Relaxed point defects in Dy2O3 (C2/m)

Each is one defect in a periodic cell, named by the atoms that it adds and removes. Nearby atoms may have rearranged, and its site needn't be the most stable one. Unless it was free, the lattice is the bulk crystal's, which may come from another functional.

One interstitial Na atom (Dy30NaO45), relaxed in r2SCAN with the lattice free:
76
Lattice="-1.4951 0 8.489 6.9665 8.7304 0.0153 -2.9903 17.4608 16.9781" pbc="T T T"
Dy 2.502 3.468 1.171
O 5.981 8.728 2.878
O 3.423 7.03 3.253
Dy 1.144 3.482 4.132
Dy 4.349 8.728 4.529
O 1.986 5.224 5.267
O 1.898 8.728 5.358
O -0.577 3.477 5.553
O 4.114 7.012 6.149
O 4.114 10.443 6.149
Dy -0.733 1.742 6.898
Dy -0.786 5.208 6.89
Dy 3.034 12.201 7.332
Dy 2.983 8.728 7.351
O 0.982 5.173 8.186
O 0.959 8.728 8.279
O -1.424 6.942 8.522
O 5.431 12.193 8.468
O 3.016 13.977 8.721
O 2.934 7.005 8.853
O 2.934 10.45 8.853
Dy 0.75 6.87 9.577
Dy 0.75 10.585 9.577
Dy 4.841 10.498 10.012
Dy 4.671 13.934 10.133
Dy 4.698 17.458 10.137
Na 2.486 8.728 10.351
O -0.152 5.159 10.856
O -0.153 8.728 10.856
O -0.152 12.296 10.856
O 4.571 12.164 11.415
O 4.609 15.696 11.433
O 4.609 19.22 11.433
O 2.149 13.954 11.626
O 1.928 10.425 11.742
Dy -0.311 6.985 12.631
Dy -0.311 10.47 12.631
Dy -0.351 13.974 12.621
Dy 2.817 12.183 12.835
Dy 2.862 15.701 12.846
Dy 2.862 19.215 12.846
O 0.491 12.231 13.756
O 0.478 15.728 13.754
O -2.072 13.978 14.042
O -2.075 6.966 14.072
O -2.075 10.489 14.072
O 2.609 13.953 14.572
O 2.649 17.458 14.577
O 2.609 20.963 14.572
Dy -2.22 8.728 15.366
Dy -2.281 12.247 15.379
Dy -2.228 15.713 15.387
Dy 1.531 15.708 15.78
Dy 1.531 19.207 15.78
O -0.513 12.282 16.675
O -0.491 15.724 16.713
O -0.491 19.192 16.713
O -2.92 10.513 17.011
O 3.936 22.723 16.957
O 1.548 17.458 17.195
O 1.521 20.939 17.21
Dy -0.488 13.987 18.149
Dy -0.461 17.458 18.146
Dy 3.346 24.418 18.501
Dy 3.176 20.981 18.622
O -1.572 15.734 19.376
O -1.572 19.181 19.376
O 3.076 22.752 19.904
O 0.689 17.458 20.113
O 0.654 20.962 20.115
Dy -1.853 17.458 21.087
Dy 1.322 22.733 21.324
O -1.017 19.188 22.243
O -3.544 17.458 22.531
Dy 0.043 22.714 24.31
O -4.472 17.458 25.443
